Relaxed structures: amorphous SiO2/HfO2 with an oxide layer of 75% Te and 25% Nb

Each slab has the added oxide between SiO2 below and HfO2 above. Learned potentials melted, quenched and relaxed it. DFT then relaxed only its middle, for up to 12 steps.

A slab (Hf24Nb2O113Si24Te6), relaxed in r2SCAN:
169
Lattice="10.5 0 0 0 10.5 0 0 0 30" pbc="T T F"
O 9.89 1.242 5.248
O 2.17 0.05 5.288
O 4.675 0.869 5.313
O 7.197 1.579 5.49
O 4.207 8.718 5.65
O 5.341 3.475 5.769
Si 0.76 0.581 5.941
Si 3.661 10.243 5.918
Si 5.706 1.906 6.033
O 4.379 6.017 6.027
O 2.787 3.875 6.13
Si 8.631 1.666 6.241
Si 4.265 4.461 6.482
Si 4.683 7.5 6.64
O 0.191 9.733 6.647
O 8.65 3.185 6.83
O 0.354 4.46 6.798
O 1.183 1.843 6.866
O 6.298 7.531 6.902
Si 1.56 3.396 7.077
O 8.454 5.859 7.205
Si 9.352 4.511 7.434
O 8.646 0.603 7.483
O 3.704 10.429 7.543
O 5.608 1.663 7.65
Si 7.62 7.162 7.789
O 8.622 8.437 7.786
Si 9.533 9.768 7.79
O 3.813 7.754 7.996
O 4.452 4.374 8.107
Si 4.726 0.668 8.573
O 2.054 3.38 8.623
O 9.582 4.357 9.03
Si 3.276 4.286 9.24
O 10.259 10.082 9.209
O 5.907 10.208 9.165
O 7.08 7.002 9.34
O 2.662 5.776 9.39
Si 3.321 7.254 9.454
O 3.756 1.013 9.805
O 10.433 6.665 9.975
O 2.13 8.172 10.091
Si 9.929 5.168 10.349
O 4.622 7.16 10.395
O 8.154 0.026 10.642
Si 6.562 10.3 10.646
O 3.937 3.836 10.652
Si 6.197 7.362 10.678
Si 9.755 10.204 10.739
Si 0.816 7.659 10.917
O 8.544 5.18 11.119
O 0.543 4.515 11.333
O 6.39 8.846 11.278
Si 4.009 0.794 11.402
O 10.299 8.822 11.403
O 5.682 0.91 11.473
O 10.265 0.851 11.775
O 2.989 1.896 12.018
O 6.606 6.541 11.995
Si 3.542 3.402 12.188
O 1.295 6.842 12.249
O 3.717 9.955 12.251
Si 7.617 5.368 12.388
O 6.696 4.079 12.623
Si 1.224 5.261 12.615
O 2.665 4.593 12.797
O 9.305 3.196 13.19
Te 9 1.27 13.256
O 4.582 3.085 13.386
O 8.501 5.585 13.739
Si 5.843 3.879 13.978
O 0.488 5.025 14.042
Nb 4.24 9.677 14.124
Si 9.506 4.391 14.261
O 0.098 1.408 14.378
O 4.532 7.79 14.439
O 5.301 5.256 14.643
O 8.619 10.326 14.67
O 5.816 10.422 14.729
O 6.728 3.002 14.99
O 2.946 10.223 15.13
O 7.133 7.103 15.456
O 9.182 3.923 15.776
Te 5.305 6.793 15.841
Te 10.444 0.42 16.021
Hf 7.165 10.257 16.282
O 8.818 1.255 16.648
Nb 7.672 3.037 16.693
Te 2.818 3.717 16.845
Te 8.535 6.957 16.859
O 8.737 8.786 16.862
O 6.356 1.532 17.048
O 0.948 1.677 17.009
O 5.891 8.817 16.997
O 6.902 4.718 17.131
O 1.372 4.844 17.155
O 4.12 4.886 17.464
O 7.357 6.957 18.413
O 2.602 2.905 18.567
O 7.818 2.873 18.641
O 9.846 6.566 18.743
O 7.404 10.283 18.732
Hf 5.918 5.137 18.9
O 2.147 10.296 18.873
O 10.119 10.477 18.95
O 2.036 6.912 18.981
O 4.896 6.904 18.984
O 4.875 10.39 19.003
Hf 0.931 1.569 19.132
O 5.207 3.26 19.131
O 10.388 3.363 19.067
Hf 0.833 5.196 19.106
Hf 6.032 8.677 19.073
Hf 6.213 1.484 19.198
Te 0.985 8.699 19.178
O 7.525 5.035 20.23
Hf 3.614 3.281 20.435
Hf 8.837 3.268 20.392
O 2.333 4.921 20.45
Hf 8.649 6.745 20.387
Hf 3.477 6.799 20.44
Hf 8.712 10.311 20.37
O 7.553 8.487 20.516
Hf 3.493 10.384 20.461
O 7.58 1.518 20.706
O 2.328 1.638 20.655
O 2.239 8.639 20.699
O 4.808 5.116 20.846
O 10.114 8.519 20.754
O 4.856 1.538 20.912
O 10.1 1.579 20.873
O 10.039 5.133 20.889
O 4.774 8.592 20.86
O 3.687 3.315 22.536
O 8.938 3.308 22.532
O 3.68 6.824 22.54
O 8.932 6.819 22.533
O 3.678 10.322 22.537
O 8.928 10.319 22.53
O 0.966 3.316 22.724
O 6.215 3.317 22.724
O 0.958 6.818 22.731
O 6.207 6.819 22.734
O 0.956 10.319 22.731
O 6.206 10.318 22.733
Hf 5.094 1.569 23.019
Hf 10.344 1.568 23.016
Hf 5.098 5.066 23.021
Hf 10.349 5.064 23.015
Hf 5.091 8.57 23.025
Hf 10.343 8.569 23.017
Hf 2.431 3.316 24.119
Hf 7.683 3.313 24.115
Hf 2.429 6.819 24.122
Hf 7.682 6.816 24.118
Hf 2.427 10.32 24.121
Hf 7.679 10.317 24.117
O 1.28 1.572 24.546
O 3.722 1.569 24.494
O 6.532 1.57 24.545
O 8.972 1.563 24.49
O 1.285 5.066 24.544
O 3.726 5.067 24.489
O 6.538 5.065 24.545
O 8.977 5.063 24.483
O 1.28 8.569 24.544
O 3.721 8.574 24.497
O 6.533 8.568 24.547
O 8.973 8.568 24.488

A slab (Hf24Nb2O113Si24Te6), relaxed in r2SCAN:
169
Lattice="10.5 0 0 0 10.5 0 0 0 30" pbc="T T F"
O 2.688 8.373 5.177
O 5.634 8.903 5.217
O 8.114 7.74 5.274
O 8.917 5.226 5.509
O 0.233 7.231 5.498
O 9.83 2.774 5.721
O 2.514 5.866 5.847
O 7.098 3.295 5.925
Si 9.237 6.753 5.937
Si 4.132 8.754 5.879
O 1.936 1.716 5.997
Si 1.753 7.309 6.024
Si 7.04 8.724 6.021
O 4.581 2.198 6.186
Si 8.638 3.799 6.222
O 4.945 4.82 6.167
O 7.721 10.191 6.24
Si 0.407 1.832 6.549
O 3.812 10.216 6.487
O 10.269 0.332 6.593
Si 5.612 3.394 6.591
Si 3.354 1.25 6.698
Si 3.883 5.871 6.742
O 4.424 7.41 6.767
Si 8.854 0.055 7.352
O 6.888 8.104 7.542
O 9.16 6.843 7.56
O 1.863 7.658 7.644
O 8.757 3.938 7.849
O 0.353 2.418 8.087
O 8.46 1.379 8.202
O 5.71 3.415 8.195
O 3.043 1.366 8.267
O 3.432 5.638 8.297
Si 8.254 7.881 8.414
O 9.001 9.326 8.397
Si 9.342 2.672 8.68
Si 2.546 6.866 8.922
Si 5.39 3.819 9.742
Si 3.3 1.577 9.823
O 1.349 6.313 9.838
O 7.908 7.365 9.907
O 3.648 7.546 9.941
O 4.112 2.931 10.142
O 5.104 5.357 10.065
O 9.423 2.717 10.281
O 6.185 9.28 10.348
O 4.095 0.31 10.41
O 1.874 1.687 10.562
O 6.633 3.517 10.743
Si 4.509 6.558 10.948
Te 10.278 6.23 10.988
Si 6.983 8.093 11.07
O 10.309 8.144 11.205
O 6.489 1.06 11.286
Si 5.394 10.385 11.254
O 9.428 0.236 11.429
Si 9.464 1.853 11.67
O 5.839 7.15 11.672
Si 6.694 2.484 11.988
O 3.515 6.098 12.129
Si 9.485 9.255 12.12
Si 1.765 1.601 12.175
O 7.971 8.668 12.228
O 8.755 5.756 12.426
O 0.295 2.222 12.514
O 0.903 5.809 12.481
O 1.839 0.045 12.572
O 8.232 2.44 12.555
O 5.015 9.925 12.74
O 2.967 2.422 12.84
Si 2.3 6.479 13.111
O 5.649 2.691 13.182
O 2.019 8.046 13.232
O 10.25 9.354 13.544
Si 1.394 9.456 13.673
Te 9.221 5.002 14.074
Nb 4.125 2.467 14.384
O 2.517 5.775 14.531
O 7.418 4.617 14.666
O 4.362 8.305 14.695
Te 5.632 9.647 14.681
O 9.377 6.601 14.97
O 4.701 0.816 15.135
O 1.9 10.046 15.088
O 2.328 2.853 15.296
O 4.587 3.973 15.307
Nb 2.381 4.556 16.005
O 6.144 6.405 16.431
Te 6.693 4.639 16.464
O 0.704 5.005 16.552
O 1.044 7.925 16.552
O 5.642 9.068 16.712
Te 4.451 7.604 16.822
Hf 10.003 6.832 16.918
Te 1.412 9.889 16.949
O 8.383 5.107 17.305
O 2.447 1.055 17.409
O 8.896 8.401 17.395
O 3.339 4.807 17.607
O 3.033 9.037 17.628
O 4.684 7.483 18.831
O 9.867 6.517 19.016
O 7.013 3.559 19.161
Hf 8.262 8.474 19.225
Hf 2.77 1.42 19.297
O 7.182 6.744 19.323
O 7.093 10.03 19.272
O 1.554 3.196 19.363
O 1.546 10.138 19.443
Hf 8.291 5.072 19.456
O 2.106 6.704 19.462
Hf 2.991 4.725 19.576
O 4.156 2.892 19.703
Hf 3.152 8.645 19.725
O 4.175 0.029 19.805
O 9.855 8.623 20.494
O 4.647 5.177 20.622
O 9.877 1.441 20.667
Hf 5.861 3.351 20.717
O 9.826 4.736 20.716
Hf 0.565 6.698 20.699
Hf 5.783 6.839 20.81
Hf 5.916 10.149 20.803
Hf 0.418 3.084 21.026
O 4.622 8.435 21.131
Hf 0.36 10.273 21.057
O 1.877 1.442 21.309
O 6.504 1.518 21.303
O 1.781 4.95 21.291
O 7.113 5.032 21.268
O 1.767 8.433 21.32
O 7.15 8.436 21.291
O 3.611 3.223 22.901
O 8.862 3.215 22.903
O 3.617 6.715 22.901
O 8.865 6.718 22.9
O 3.615 10.213 22.903
O 8.865 10.215 22.902
O 1.086 3.216 23.098
O 6.336 3.217 23.097
O 1.092 6.718 23.092
O 6.341 6.718 23.1
O 1.089 10.217 23.098
O 6.339 10.215 23.094
Hf 2.202 1.467 23.387
Hf 7.453 1.467 23.387
Hf 2.204 4.967 23.384
Hf 7.452 4.967 23.386
Hf 2.208 8.468 23.386
Hf 7.457 8.467 23.387
Hf 4.865 3.217 24.484
Hf 10.116 3.215 24.486
Hf 4.87 6.716 24.486
Hf 10.123 6.716 24.482
Hf 4.873 10.215 24.485
Hf 10.12 10.214 24.486
O 0.765 1.465 24.913
O 3.576 1.472 24.855
O 6.016 1.465 24.91
O 8.825 1.467 24.859
O 0.766 4.967 24.908
O 3.573 4.97 24.861
O 6.015 4.965 24.911
O 8.825 4.97 24.857
O 0.772 8.465 24.909
O 3.581 8.466 24.86
O 6.022 8.468 24.912
O 8.831 8.468 24.86

A slab (Hf24Nb2O113Si24Te6), relaxed in r2SCAN:
169
Lattice="10.5 0 0 0 10.5 0 0 0 30" pbc="T T F"
O 8.064 9.692 5.182
O 6.904 7.275 5.424
O 8.141 2.042 5.624
O 1.685 6.778 5.693
O 9.667 7.594 5.698
O 1.143 9.414 5.687
O 4.306 6.373 5.82
Si 8.178 8.204 5.888
O 1.596 1.596 6.001
O 2.412 4.269 6.061
Si 8.206 0.493 6.177
Si 0.683 7.931 6.221
Si 2.838 5.842 6.347
O 10.346 3.455 6.376
Si 5.647 7.048 6.476
Si 0.858 0.258 6.569
Si 1.409 3.101 6.634
O 9.749 0.4 6.691
Si 8.802 3.103 6.7
O 8.108 4.556 6.875
O 5.395 8.51 7.205
O 6.993 0.261 7.272
O 7.948 8.412 7.508
O 6.148 6.028 7.624
O 2.857 6.079 7.941
O 0.767 7.976 7.851
Si 6.639 9.309 7.94
O 8.52 2.298 8.097
O 1.36 10.481 8.092
O 1.627 2.932 8.221
Si 7.375 5.182 8.192
Si 0.899 9.18 8.942
O 8.439 6.231 8.981
O 6.852 3.969 9.126
O 9.782 8.986 9.435
Si 7.77 2.677 9.459
O 3.509 4.055 9.511
Si 3.352 5.659 9.474
O 6.238 9.402 9.464
Si 2.312 2.983 9.681
Si 9.08 7.508 9.87
O 6.778 1.582 10.091
O 1.771 8.732 10.199
O 4.704 6.129 10.291
O 2.967 1.637 10.354
O 8.937 2.927 10.528
O 2.192 6.169 10.455
O 1.223 3.539 10.738
O 10.283 6.905 10.777
O 7.854 7.941 10.857
Si 6.568 8.885 10.95
Si 1.308 7.375 11.027
Si 6.531 1.257 11.658
O 5.303 8.178 11.651
Si 5.015 6.597 11.832
Si 3.449 1.486 11.925
O 6.734 10.18 11.871
O 5.068 1.833 12.066
Si 8.836 2.882 12.141
Si 1.158 3.368 12.354
O 8.154 4.255 12.543
O 6.346 5.972 12.482
O 3.288 0.036 12.581
O 7.721 1.798 12.612
O 10.316 2.463 12.647
O 1.588 7.733 12.562
O 2.561 2.606 12.752
O 3.815 6.428 12.927
O 0.967 4.73 13.172
Si 7.582 5.471 13.421
O 8.931 6.335 13.691
Si 2.649 7.308 13.705
Te 4.655 9.947 14.025
O 3.336 8.587 14.475
Nb 10.334 5.374 14.705
O 1.8 6.533 14.837
O 9.556 3.847 14.884
O 6.904 5.109 14.878
O 4.295 0.954 15.053
Te 4.337 3.892 15.096
Te 9.663 0.821 15.484
O 5.931 9.132 15.583
O 10.027 9.474 15.563
O 7.872 1.012 16.012
O 2.9 3.1 16.008
O 4.011 5.538 15.961
O 2.076 0.24 16.154
O 9.193 6.339 16.28
O 5.422 3.241 16.48
O 0.823 4.876 16.477
Te 7.492 5.789 16.762
Nb 2.259 5.882 16.879
Hf 3.354 1.374 17.044
Hf 0.968 9.433 17.08
O 10.278 0.869 17.267
Hf 6.889 2.179 17.341
O 8.007 4.002 17.282
O 1.735 7.618 17.267
Te 5.389 9.109 17.4
O 5.25 0.559 17.469
O 6.997 9.086 18.378
O 2.853 5.293 18.57
O 2.373 10.087 18.564
O 10.169 9.261 18.727
O 8.297 2.113 18.827
O 8.245 6.025 18.811
O 3.071 2.358 18.907
O 0.264 2.604 19.048
O 5.824 2.59 19.018
O 5.605 5.567 18.976
O 0.256 5.789 19.046
Hf 9.441 4.156 19.104
Hf 9.785 0.721 19.349
Hf 4.403 4.046 19.429
Hf 9.63 7.486 19.489
O 4.753 9.409 19.578
O 2.792 7.609 20.126
Te 3.016 9.451 20.284
O 8.191 0.342 20.509
Hf 1.654 2.594 20.508
Hf 1.726 5.883 20.521
Hf 6.829 5.923 20.498
Hf 7.013 2.218 20.617
O 8.148 4.088 20.558
O 8.085 7.767 20.628
Hf 6.641 9.321 20.564
O 0.574 0.823 20.885
O 2.959 4.202 20.852
O 0.403 4.168 20.987
O 0.318 7.384 21.034
O 5.743 0.679 21.102
O 5.66 4.067 21.072
O 5.677 7.54 21.093
O 1.623 2.362 22.684
O 6.878 2.359 22.693
O 1.627 5.858 22.684
O 6.878 5.852 22.689
O 1.623 9.355 22.684
O 6.872 9.361 22.691
O 4.348 2.358 22.878
O 9.599 2.362 22.889
O 4.351 5.858 22.886
O 9.599 5.862 22.881
O 4.346 9.361 22.886
O 9.592 9.358 22.876
Hf 0.208 0.608 23.164
Hf 5.463 0.61 23.175
Hf 0.213 4.112 23.17
Hf 5.465 4.107 23.172
Hf 0.212 7.612 23.166
Hf 5.461 7.609 23.172
Hf 2.875 2.358 24.268
Hf 8.126 2.359 24.279
Hf 2.875 5.857 24.272
Hf 8.128 5.859 24.274
Hf 2.872 9.358 24.271
Hf 8.126 9.358 24.273
O 1.576 0.608 24.637
O 1.577 4.114 24.647
O 1.579 7.61 24.641
O 6.832 7.608 24.643
O 4.017 0.613 24.697
O 6.829 0.613 24.652
O 9.271 0.604 24.692
O 4.019 4.104 24.691
O 6.829 4.108 24.65
O 9.273 4.114 24.697
O 4.021 7.608 24.697
O 9.274 7.611 24.694

A slab (Hf24Nb2O113Si24Te6), relaxed in r2SCAN:
169
Lattice="10.5 0 0 0 10.5 0 0 0 30" pbc="T T F"
O 3.106 8.949 5.148
O 0.48 10.253 5.177
O 5.95 8.423 5.3
O 4.925 0.256 5.629
O 8.492 9.428 5.736
Si 4.584 9.181 5.826
O 8.967 1.576 5.878
Si 1.683 9.349 5.871
O 7.892 6.78 5.974
Si 9.61 0.079 6.056
Si 7.364 8.308 6.144
O 0.907 7.991 6.265
O 6.48 2.259 6.392
O 8.209 4.13 6.568
O 10.202 5.732 6.687
Si 5.309 1.259 6.833
Si 8.014 2.541 6.8
Si 8.597 5.654 6.918
O 3.987 2.076 7.202
O 2.145 10.183 7.183
Si 0.682 6.831 7.343
O 4.511 8.769 7.42
O 10.131 0.107 7.613
O 2.105 6.207 7.715
O 7.072 8.589 7.727
O 5.833 0.377 8.096
Si 1.116 0.447 8.177
O 1.533 2.036 8.161
O 8.243 2.182 8.372
Si 3.064 2.583 8.4
Si 5.747 9.278 8.366
O 3.358 4.165 8.467
O 8.265 6.064 8.468
O 0.012 7.313 8.748
Si 2.675 5.5 9.034
Si 9.203 6.806 9.608
O 1.308 10.362 9.608
O 3.476 1.9 9.814
O 8.649 0.095 9.919
Si 8.065 1.596 9.853
O 3.582 6.559 9.859
O 5.596 8.899 9.914
O 1.529 4.978 10.081
O 6.526 1.568 10.379
O 8.737 8.133 10.402
O 9.324 5.715 10.837
O 8.903 2.463 10.96
O 2.008 8.338 11.018
Si 9.043 9.562 11.098
Si 1.508 9.858 11.096
Si 3.127 7.216 11.288
Si 3.178 1.885 11.402
Si 5.591 8.756 11.534
Si 1.804 4.693 11.662
O 0.034 9.733 11.689
O 2.415 0.496 11.823
Si 5.982 1.302 11.892
O 2.412 3.226 11.857
O 4.972 5.186 11.955
O 6.666 7.656 12.056
O 4.234 8.07 12.059
O 4.568 1.98 12.176
O 2.548 6.026 12.221
O 5.716 10.224 12.154
Si 9.56 5.307 12.396
O 8.237 9.952 12.443
Si 8.577 2.508 12.56
O 0.496 4.649 12.566
Te 6.481 5.814 12.675
O 7.039 2.072 12.836
O 8.649 4.076 12.975
O 9.514 1.513 13.43
O 9.322 6.57 13.373
Si 8.84 0.051 13.874
O 9.856 9.473 14.52
O 5.868 5.697 14.556
O 7.5 8.475 14.668
O 7.692 0.452 14.933
Te 4.041 4.882 14.991
Nb 9.179 7.651 14.957
O 4.296 3.112 15.07
O 4.91 0.145 15.189
O 2.313 9.531 15.379
O 0.44 7.411 15.792
Nb 6.502 9.694 15.869
Te 3.29 0.549 16.02
O 8.285 6.703 16.285
O 5.687 8.047 16.423
O 4.58 5.34 16.735
Te 1.7 8.338 16.87
Hf 6.366 6.31 16.99
Te 8.96 3.349 17.189
O 7.434 4.447 17.413
O 10.459 4.387 17.419
O 0.482 9.582 17.479
O 7.19 10.079 17.477
O 3.723 10.148 17.566
O 6.137 6.253 18.997
O 8.871 3.2 19.085
O 2.048 3.45 19.291
O 1.836 6.03 19.295
O 9.006 8.631 19.331
O 2.122 8.678 19.316
O 9.093 0.631 19.354
O 1.978 0.683 19.427
O 5.554 0.772 19.438
O 5.526 8.772 19.361
O 5.562 3.609 19.469
O 9.065 5.796 19.486
Te 3.715 4.527 19.574
Hf 0.344 4.726 19.588
Hf 0.261 9.843 19.579
Hf 7.302 9.877 19.591
Hf 7.332 4.643 19.723
Hf 3.82 9.937 19.688
Hf 5.601 7.361 20.823
Hf 9.048 1.915 20.892
Hf 1.96 2.002 20.871
Hf 5.586 2.06 20.904
O 0.193 3.174 20.94
Hf 2.038 7.317 20.855
Hf 9.055 7.297 20.872
O 3.739 3.2 21.033
O 7.394 3.159 21.127
O 3.864 5.835 21.137
O 0.309 8.42 21.075
O 3.815 8.398 21.146
O 7.297 8.424 21.132
O 0.266 0.632 21.345
O 7.319 0.623 21.313
O 3.78 0.69 21.34
O 7.209 5.882 21.338
O 0.33 5.885 21.351
O 2.041 1.771 22.994
O 5.542 1.771 22.998
O 9.042 1.772 22.997
O 2.043 7.023 23.003
O 5.542 7.019 23
O 9.046 7.023 23
O 2.046 4.495 23.193
O 5.544 4.492 23.194
O 9.045 4.495 23.197
O 2.045 9.744 23.196
O 5.545 9.742 23.192
O 9.044 9.744 23.194
Hf 0.293 0.358 23.479
Hf 3.796 0.356 23.478
Hf 7.296 0.358 23.481
Hf 0.295 5.61 23.485
Hf 3.795 5.609 23.483
Hf 7.295 5.607 23.482
Hf 2.045 3.02 24.58
Hf 5.544 3.02 24.584
Hf 9.044 3.02 24.583
Hf 2.043 8.273 24.588
Hf 5.544 8.271 24.584
Hf 9.044 8.272 24.585
O 3.794 1.725 24.948
O 0.294 1.725 24.95
O 7.295 1.724 24.955
O 0.297 4.166 25.007
O 3.794 4.166 25.008
O 7.293 4.166 25.009
O 0.293 6.977 24.959
O 3.796 6.975 24.956
O 7.295 6.976 24.954
O 0.294 9.419 25.007
O 3.795 9.417 25.008
O 7.293 9.417 25.009

A slab (Hf24Nb2O113Si24Te6), relaxed in r2SCAN:
169
Lattice="10.5 0 0 0 10.5 0 0 0 30" pbc="T T F"
O 5.563 3.87 5.196
O 8.309 4.967 5.21
O 2.836 3.386 5.43
O 0.028 6.51 5.469
O 0.514 9.245 5.585
O 0.252 3.848 5.693
O 1.137 1.319 5.888
Si 7.028 4.199 5.898
Si 9.777 5.136 5.932
O 6.629 0.207 6.09
O 9.182 0.542 6.109
O 7.637 2.713 6.106
Si 4.324 3.213 6.072
O 4.456 1.588 6.201
Si 1.472 2.885 6.167
O 4.326 9.26 6.249
Si 0.607 7.782 6.3
Si 0.201 0.11 6.421
Si 5.103 0.162 6.642
Si 7.81 1.194 6.606
O 2.194 7.564 6.618
O 6.644 5.121 7.193
Si 3.623 8.075 7.189
O 4.559 6.758 7.402
O 4.365 4.037 7.495
O 9.522 5.233 7.519
O 10.154 7.907 7.623
O 1.792 2.909 7.758
Si 5.218 5.362 7.961
O 0.399 10.289 8.042
O 5.194 0.178 8.25
O 7.838 1.337 8.208
O 3.38 8.829 8.614
Si 10.381 8.952 8.855
O 2.742 0.767 9.028
Si 9.513 4.861 9.081
Si 2.491 2.348 9.15
O 9.168 3.302 9.162
Si 3.942 10.206 9.206
O 8.895 9.407 9.429
Si 7.985 2.285 9.468
O 5.278 5.592 9.528
O 6.576 3.025 9.737
O 3.919 2.892 9.767
O 0.395 5.034 9.938
O 8.382 5.671 9.894
O 0.633 8.43 10.175
O 1.425 2.641 10.322
O 8.476 1.355 10.683
Si 5.258 2.928 10.682
O 4.368 9.987 10.742
Si 8.441 10.245 10.754
Si 1.029 4.014 11.057
Si 5.33 5.757 11.13
O 6.925 9.87 11.143
Si 8.195 6.112 11.447
O 5.456 1.638 11.63
O 6.655 6.555 11.569
Si 10.344 8.439 11.633
Si 5.557 0.02 11.707
O 5.272 4.223 11.664
O 2.357 4.707 11.676
O 4.124 6.656 11.719
O 9.241 7.28 11.719
O 9.547 9.837 11.872
O 0.065 3.633 12.29
O 8.409 4.955 12.562
O 0.943 8.244 12.745
Te 2.756 6.128 12.935
O 5.463 10.141 13.27
Si 9.67 4.383 13.412
O 3.274 8.701 13.532
O 3.744 5.154 14.134
O 0.05 5.591 14.066
Te 1.639 9.35 14.265
O 9.245 3.306 14.552
Nb 4.663 9.414 14.845
O 9.13 7.64 15.273
O 1.413 7.815 15.315
O 5.327 7.771 15.324
Te 4.801 3.794 15.53
O 6.133 5.113 15.62
O 3.011 10.02 15.569
Te 0.058 6.439 15.89
O 5.477 0.053 16.175
Te 8.758 3.459 16.448
O 8.94 5.317 16.48
O 5.994 2.585 16.69
Te 8.526 8.747 16.828
O 3.985 4.827 16.878
Nb 5.199 6.483 16.887
Si 5.165 1.256 17.225
O 10.336 2.854 17.209
O 7.054 7.648 17.317
O 3.665 1.81 17.393
O 3.699 7.395 17.372
O 10.117 7.91 17.462
O 5.742 0.862 18.699
O 5.637 6.11 18.72
O 8.503 9.094 18.992
O 1.496 1.339 19.104
O 8.617 1.314 19.067
O 1.593 3.85 19.128
O 8.491 3.82 19.102
O 1.522 6.574 19.128
Hf 3.16 2.568 19.222
O 1.58 9.084 19.203
O 5.116 3.455 19.291
O 8.664 6.589 19.307
Hf 3.185 7.834 19.33
O 5.106 8.743 19.285
Hf 10.343 2.507 19.354
Hf 6.935 2.461 19.532
Hf 6.91 7.645 19.525
Hf 10.39 7.694 19.567
O 3.532 1.023 20.523
Hf 5.132 4.994 20.637
Hf 1.647 5.158 20.644
O 3.526 6.272 20.59
Hf 5.16 10.277 20.618
Hf 8.624 10.443 20.631
Hf 1.629 10.481 20.63
Hf 8.633 5.134 20.695
O 10.333 1.044 20.895
O 6.841 1.038 20.954
O 10.332 3.745 21.046
O 6.782 6.235 20.968
O 10.409 6.255 21.029
O 6.91 3.731 21.141
O 3.32 3.777 21.1
O 6.94 9.003 21.095
O 10.279 9.035 21.09
O 3.339 9.054 21.103
O 1.617 4.908 22.778
O 5.115 4.907 22.778
O 8.618 4.912 22.784
O 1.608 10.158 22.765
O 5.112 10.155 22.764
O 8.611 10.159 22.765
O 1.612 2.381 22.969
O 5.115 2.38 22.967
O 8.614 2.385 22.973
O 1.616 7.628 22.962
O 5.114 7.626 22.962
O 8.615 7.631 22.97
Hf 3.365 8.745 23.244
Hf 6.863 8.744 23.248
Hf 10.366 8.746 23.246
Hf 3.364 3.496 23.258
Hf 6.864 3.499 23.263
Hf 10.365 3.499 23.266
Hf 1.611 0.906 24.353
Hf 5.112 0.906 24.351
Hf 8.611 0.906 24.354
Hf 1.618 6.162 24.36
Hf 5.115 6.16 24.361
Hf 8.617 6.163 24.366
O 3.368 4.865 24.733
O 6.865 4.865 24.738
O 10.372 4.866 24.741
O 3.362 10.113 24.716
O 6.861 10.112 24.721
O 10.36 10.111 24.721
O 3.362 2.054 24.782
O 6.861 2.054 24.786
O 10.362 2.053 24.787
O 3.366 7.31 24.781
O 6.863 7.308 24.782
O 10.369 7.309 24.78
